Relaxed crystal structures

ZnMnGa4S8 (P-4), relaxed in r2SCAN:
{"group": "P-4", "cell": {"a": 5.376, "c": 10.366}, "sites": [["Zn", "1a", 0, 0, 0], ["Mn", "1d", 0.5, 0.5, 0.5], ["Ga", "1b", 0, 0, 0.5], ["Ga", "1c", 0.5, 0.5, 0], ["Ga", "2g", 0, 0.5, 0.2479], ["S", "4h", 0.2385, 0.2428, 0.6324], ["S", "4h", 0.2522, 0.742, 0.8712]]}

ZnMnS2 (P-4m2), relaxed in r2SCAN:
{"group": "P-4m2", "cell": {"a": 3.838, "c": 5.547}, "sites": [["Zn", "1a", 0, 0, 0], ["Mn", "1c", 0.5, 0.5, 0.5], ["S", "2g", 0, 0.5, 0.2422]]}
